Relaxed surfaces of Ca3La2Te2O12 (P21/c)

Miller indices refer to the conventional cell with roughly a = 9.9 Å, b = 5.8 Å, c = 9.9 Å, beta = 110.5°. A slab's termination, or an adsorbate's site, needn't be the most stable one. Unless it was free, the lattice is the bulk crystal's, which may come from another functional.

A (100) slab (12 Ca, 8 La, 48 O and 8 Te atoms), relaxed in r2SCAN:
76
Lattice="5.8823 0 0 0 9.7918 0 0 0 32.3644" pbc="T T F"
O 3.225 3.632 7.831
O 5.599 8.527 7.831
La 5.447 3.044 8.18
La 3.376 7.94 8.18
O 1.071 1.183 8.33
O 1.87 6.079 8.33
O 4.346 0.933 8.814
O 4.477 5.829 8.814
Te 2.905 4.806 9.303
Te 0.036 9.702 9.303
O 1.263 3.808 9.747
O 1.678 8.703 9.747
Ca 2.605 1.631 10.149
Ca 0.336 6.527 10.149
O 4.03 3.547 10.296
O 4.793 8.443 10.296
O 0.331 0.979 10.893
O 2.61 5.875 10.893
Ca 0.017 3.227 11.598
Ca 2.925 8.123 11.598
O 3.285 0.555 12.238
O 5.538 5.451 12.238
O 1.937 2.964 12.817
O 1.004 7.86 12.817
Ca 3.279 4.874 12.982
Ca 5.545 9.77 12.982
O 4.635 2.608 13.385
O 4.189 7.504 13.385
Te 2.978 1.659 13.768
Te 5.845 6.555 13.768
O 1.374 0.756 14.298
O 1.567 5.652 14.298
O 3.95 0.434 14.901
O 4.874 5.33 14.901
La 0.448 3.359 15.115
La 2.494 8.255 15.115
O 2.79 2.805 15.333
O 0.151 7.701 15.333
O 5.731 2.091 17.031
O 3.092 6.987 17.031
La 3.389 1.537 17.249
La 5.435 6.433 17.249
O 1.009 4.462 17.464
O 1.933 9.358 17.464
O 4.316 4.14 18.067
O 4.508 9.036 18.067
Te 0.037 3.237 18.596
Te 2.904 8.133 18.596
O 1.694 2.288 18.979
O 1.248 7.184 18.979
Ca 0.338 0.022 19.382
Ca 2.603 4.918 19.382
O 4.878 1.932 19.547
O 3.945 6.827 19.547
O 0.344 4.341 20.126
O 2.597 9.237 20.126
Ca 2.958 1.668 20.767
Ca 5.866 6.564 20.767
O 3.272 3.917 21.471
O 5.551 8.813 21.471
O 1.089 1.349 22.068
O 1.852 6.245 22.068
Ca 5.546 3.265 22.215
Ca 3.278 8.161 22.215
O 4.204 1.088 22.617
O 4.619 5.984 22.617
Te 5.846 0.09 23.062
Te 2.977 4.986 23.062
O 1.405 3.963 23.551
O 1.536 8.859 23.551
O 4.012 3.713 24.034
O 4.811 8.609 24.034
La 2.506 1.852 24.184
La 0.435 6.748 24.184
O 0.283 1.264 24.533
O 2.658 6.16 24.533

A (11-1) slab (18 Ca, 12 La, 72 O and 12 Te atoms), relaxed in r2SCAN with the first 40 atoms held:
114
Lattice="11.2409 0 0 -5.6271 9.9481 0 0 0 29.8713" pbc="T T F"
Ca 5.62 0 12.564
Ca -2.814 4.974 12.564
O 3.795 1.182 13.257
O 9.277 1.187 13.405
Ca 5.374 3.293 13.377
La 0.005 2.988 13.471
O -0.746 7.963 13.586
O 5.111 8.087 13.74
O 7.249 6.518 13.806
O -0.988 5.279 13.9
O 4.771 5.419 13.949
O 1.502 6.418 13.895
Ca -3.06 8.667 13.923
O 2.305 3.292 13.985
O 7.688 3.402 14.15
La 2.812 8.486 14.185
O 1.305 0.835 14.341
O 6.799 0.72 14.41
Te 2.931 1.7 14.922
Te 8.31 1.778 14.949
Te -0.124 6.712 14.895
Te 5.738 6.714 14.977
O -1.305 2.643 15.53
O 4.442 2.758 15.461
O 3.553 0.076 15.721
La 2.802 4.94 15.686
O 8.936 0.186 15.886
Ca -2.567 4.759 15.949
O 0.843 8.007 15.923
O 4.112 7.008 15.976
O 6.602 8.147 15.972
O 0.502 5.339 16.131
O -1.635 6.908 16.066
O 6.36 5.464 16.285
La -0.005 0.49 16.401
Ca 5.867 0.185 16.494
O 1.964 2.291 16.466
O 7.446 2.296 16.615
Ca 5.62 3.478 17.308
Ca -2.814 8.452 17.308
Ca 8.711 1.995 8.102
O -1.171 3.939 8.604
O 3.779 7.636 8.691
O -1.758 7.706 8.659
La 5.624 9.255 8.883
Ca -0.122 9.421 8.942
O 4.996 4.554 8.963
O 1.574 3.007 9.092
O 7.307 3.138 9.125
O 7.911 0.032 9.222
O -0.805 1.478 9.301
O 4.855 1.726 9.305
Ca -2.951 5.226 9.3
O -3.413 9.764 9.298
La 2.8 5.065 9.44
O 6.886 7.247 9.559
O 1.144 7.496 9.588
Te -0.104 3.193 10.005
Te 5.694 3.231 10.14
Te -2.73 8.148 10.192
Te 2.741 8.311 10.158
O 0.682 4.751 10.79
O 4.393 9.066 10.842
La 2.868 1.481 10.928
O -1.256 9.199 10.874
O -2.134 6.521 11.045
O 4.067 3.558 11.187
O 6.571 4.675 11.208
O 3.197 6.695 11.161
Ca 8.606 1.299 11.271
O -1.587 3.387 11.272
O 0.657 2.065 11.405
O 6.338 2.031 11.537
Ca 0.183 6.745 11.637
La 5.573 6.855 11.684
O -3.769 8.665 11.713
O 1.885 8.972 11.787
O 3.795 4.65 17.996
Ca 5.234 6.694 18.067
O -1.952 4.988 18.155
La 0.008 6.548 18.195
O 5.044 1.528 18.275
O 10.434 1.145 18.481
O -4.159 9.924 18.536
O -0.982 8.794 18.573
O 2.466 6.824 18.693
O 1.527 9.786 18.736
Ca 2.658 1.981 18.864
La 8.359 1.969 18.949
O 1.198 4.441 18.985
O 6.924 4.134 19.078
O -3.679 6.927 19.259
O 4.936 8.443 19.407
Te 2.878 5.177 19.636
Te 5.495 0.302 19.691
Te -2.885 5.233 19.81
Te 0.105 0.19 19.935
O 4.525 5.885 20.291
O -1.314 6.175 20.439
O 3.847 0.636 20.494
O 0.812 1.872 20.483
O 3.3 3.548 20.474
O -2.024 3.619 20.492
La 2.588 8.431 20.471
O 6.511 1.636 20.599
Ca -2.25 8.417 20.676
O 9.668 0.367 20.882
Ca 5.599 3.687 20.899
O 0.289 8.827 20.906
La 0.195 3.994 21.039
O 1.874 5.89 21.117
Ca 6.05 7.158 21.117
O -4.463 9.206 21.23
O 7.314 5.351 21.422

A (010) slab (12 Ca, 8 La, 48 O and 8 Te atoms), relaxed in r2SCAN:
76
Lattice="9.7994 0 0 -3.3445 9.2029 0 0 0 27.2236" pbc="T T F"
O 1.719 2.778 8.074
O 4.586 6.179 8.244
O 0.929 8.497 8.271
O 6.997 3.768 8.442
O 4.59 2.513 8.827
O -0.717 5.542 8.782
Ca 3.358 7.951 8.873
O 7.987 1.363 8.963
La -0.113 3.21 8.961
Ca 3.229 4.458 8.974
Ca 2.756 1.059 9.074
O -1.58 7.987 9.13
La 6.486 6.081 9.203
Te 0.118 7.148 9.241
Te 6.346 2.267 9.362
O 1.791 6.264 9.467
O 5.957 0.591 10.245
O 4.932 7.885 10.557
O 1.603 3.654 10.69
O 1.001 0.962 10.91
O 6.766 2.997 11.018
O 4.152 5.231 11.145
O 0.164 7.515 11.106
La 8.216 0.931 11.7
O 3.501 1.872 11.671
O 6.619 6.214 11.751
Ca 1.595 5.651 11.897
Ca 4.847 0 12.112
Te 1.692 2.342 12.088
Te 4.8 6.744 12.11
O -0.212 2.736 12.416
Ca 5.135 3.565 12.507
O 3.023 7.387 12.498
La -1.825 8.072 12.558
O 5.483 8.259 13.12
O 2.113 3.781 13.301
O 6.44 1.077 13.469
O 1.618 1.125 13.57
O -0.055 5.726 13.654
O 4.768 5.678 13.755
O 0.441 8.382 13.923
O 7.155 3.657 14.104
O 4.695 2.785 14.726
La -0.153 3.47 14.666
Ca 3.463 8.167 14.716
O -1.884 7.338 14.807
Te 6.472 2.143 15.113
Ca 3.175 4.602 15.111
Te 0.02 6.943 15.135
Ca 3.267 1.049 15.326
O 8.292 1.613 15.472
La 6.543 5.533 15.523
O 1.829 6.474 15.552
O 5.824 0.629 16.079
O 1.836 2.913 16.118
O 5.094 7.598 16.205
O -0.671 5.564 16.314
O -0.069 8.256 16.533
O 6.604 3.283 16.667
O 4.284 5.193 16.979
O 3.463 1.663 17.757
Te 4.674 6.869 17.862
La 8.158 1.48 18.021
Te 1.79 2.547 17.982
O 0.092 3.386 18.094
Ca 1.083 5.661 18.15
Ca 1.557 9.06 18.249
O 6.315 5.965 18.261
La -1.785 7.811 18.263
O 0.955 0.941 18.441
Ca 5.03 3.35 18.35
O 2.918 7.114 18.396
O 5.325 8.37 18.781
O 6.259 1.578 18.98
O 2.601 3.895 18.952
O 0.047 7.379 19.15

A (30-2) slab (24 Ca, 16 La, 96 O and 16 Te atoms), relaxed in r2SCAN:
152
Lattice="5.8823 0 0 0 29.2187 0 0 0 27.237" pbc="T T F"
O 5.584 5.828 7.93
O 1.59 10.998 7.942
O 3.239 20.438 7.93
O 1.351 25.607 7.942
O 2.722 2.905 8.406
O 4.812 10.378 8.357
O 4.466 13.093 8.421
O 1.049 13.518 8.389
O 0.219 17.514 8.406
O 4.011 24.987 8.357
O 4.357 27.703 8.421
O 1.892 28.128 8.389
Ca 3.403 5.11 8.539
Te 0.034 11.875 8.487
Ca 5.42 19.72 8.539
Te 2.908 26.484 8.487
Ca 2.859 9.366 8.756
Ca 0.082 23.976 8.756
La 0.578 3.335 8.932
La 2.363 17.944 8.932
La 3.236 0.684 9.24
La 5.587 15.293 9.24
O 5.679 1.163 9.396
O 3.144 15.772 9.396
O 1.051 8.074 9.582
O 1.89 22.683 9.582
Te 5.85 6.504 9.689
O 4.149 7.456 9.712
Te 2.974 21.114 9.689
O 4.674 22.065 9.712
O 1.613 5.447 9.798
Ca 2.71 12.656 9.768
O 1.328 20.056 9.798
Ca 0.231 27.265 9.768
O 4.904 4.81 10.172
O 3.919 19.42 10.172
O 0.382 11.679 10.321
O 2.559 26.288 10.321
O 3.271 10.488 10.815
O 5.553 25.097 10.815
Ca 5.537 9.502 10.963
Ca 3.286 24.111 10.963
O 1.67 0.105 11.061
O 1.271 14.714 11.061
O 3.977 14.003 11.237
O 4.847 28.613 11.237
O 0.964 2.687 11.284
O 1.977 17.296 11.284
Te 5.856 1.005 11.363
Te 2.967 15.615 11.363
O 4.257 2.029 11.516
O 4.566 16.638 11.516
O 0.094 6.683 11.618
O 2.847 21.292 11.618
La 2.512 7.112 11.748
La 0.429 21.722 11.748
Ca 0.041 13.057 12.075
Ca 2.9 27.666 12.075
La 5.467 4.425 12.488
O 1.378 9.336 12.514
La 3.356 19.034 12.488
O 1.563 23.945 12.514
O 3.1 4.995 12.594
O 5.723 19.604 12.594
Te 2.976 10.395 12.706
Te 5.848 25.004 12.706
O 3.992 8.755 12.782
O 4.831 23.364 12.782
O 1.897 11.975 12.906
O 1.044 26.585 12.906
Ca 2.569 1.857 13.039
O 4.576 11.438 13.047
Ca 0.372 16.467 13.039
O 4.247 26.048 13.047
O 0.301 0.881 13.24
O 2.64 15.49 13.24
O 5.581 14.321 13.997
O 3.242 28.93 13.997
O 1.306 3.764 14.19
Ca 3.313 13.345 14.198
O 1.635 18.373 14.19
Ca 5.51 27.954 14.198
O 3.985 3.227 14.331
O 4.838 17.836 14.331
Te 2.907 4.807 14.531
O 1.89 6.447 14.455
Te 0.034 19.417 14.531
O 1.051 21.056 14.455
O 2.782 10.207 14.643
O 0.159 24.816 14.643
O 4.504 5.866 14.723
La 0.415 10.777 14.749
O 4.319 20.476 14.723
La 2.526 25.387 14.749
Ca 5.841 2.145 15.162
Ca 2.982 16.754 15.162
La 3.37 8.09 15.489
La 5.454 22.699 15.489
O 5.788 8.519 15.619
O 3.035 23.128 15.619
O 1.625 13.173 15.721
O 1.316 27.783 15.721
Te 0.026 14.196 15.874
Te 2.915 28.806 15.874
O 1.905 1.199 16.001
O 4.919 12.515 15.953
O 1.036 15.808 16.001
O 3.905 27.125 15.953
O 4.611 0.487 16.176
O 4.213 15.097 16.176
Ca 0.345 5.7 16.275
Ca 2.596 20.309 16.275
O 2.611 4.714 16.422
O 0.33 19.324 16.422
O 5.5 3.523 16.916
O 3.323 18.133 16.916
O 0.978 10.391 17.065
O 1.963 25.001 17.065
O 4.269 9.755 17.439
O 4.554 24.364 17.439
Ca 3.172 2.546 17.469
O 1.733 7.746 17.525
Te 0.033 8.698 17.548
Ca 5.651 17.155 17.469
O 1.208 22.355 17.525
Te 2.908 23.307 17.548
O 4.831 7.128 17.655
O 3.992 21.738 17.655
O 0.203 14.039 17.841
O 2.738 28.648 17.841
La 2.646 14.518 17.998
La 0.295 29.128 17.998
La 5.304 11.867 18.305
La 3.519 26.476 18.305
Ca 3.023 5.835 18.481
Ca 5.801 20.445 18.481
Te 5.849 3.327 18.75
Ca 2.479 10.092 18.698
Te 2.975 17.937 18.75
Ca 0.462 24.701 18.698
O 4.833 1.684 18.848
O 1.416 2.109 18.816
O 3.16 12.297 18.831
O 3.991 16.293 18.848
O 1.525 16.718 18.816
O 5.663 26.906 18.831
O 1.07 4.824 18.88
O 1.871 19.433 18.88
O 4.292 4.204 19.295
O 0.298 9.373 19.307
O 4.531 18.813 19.295
O 2.643 23.983 19.307
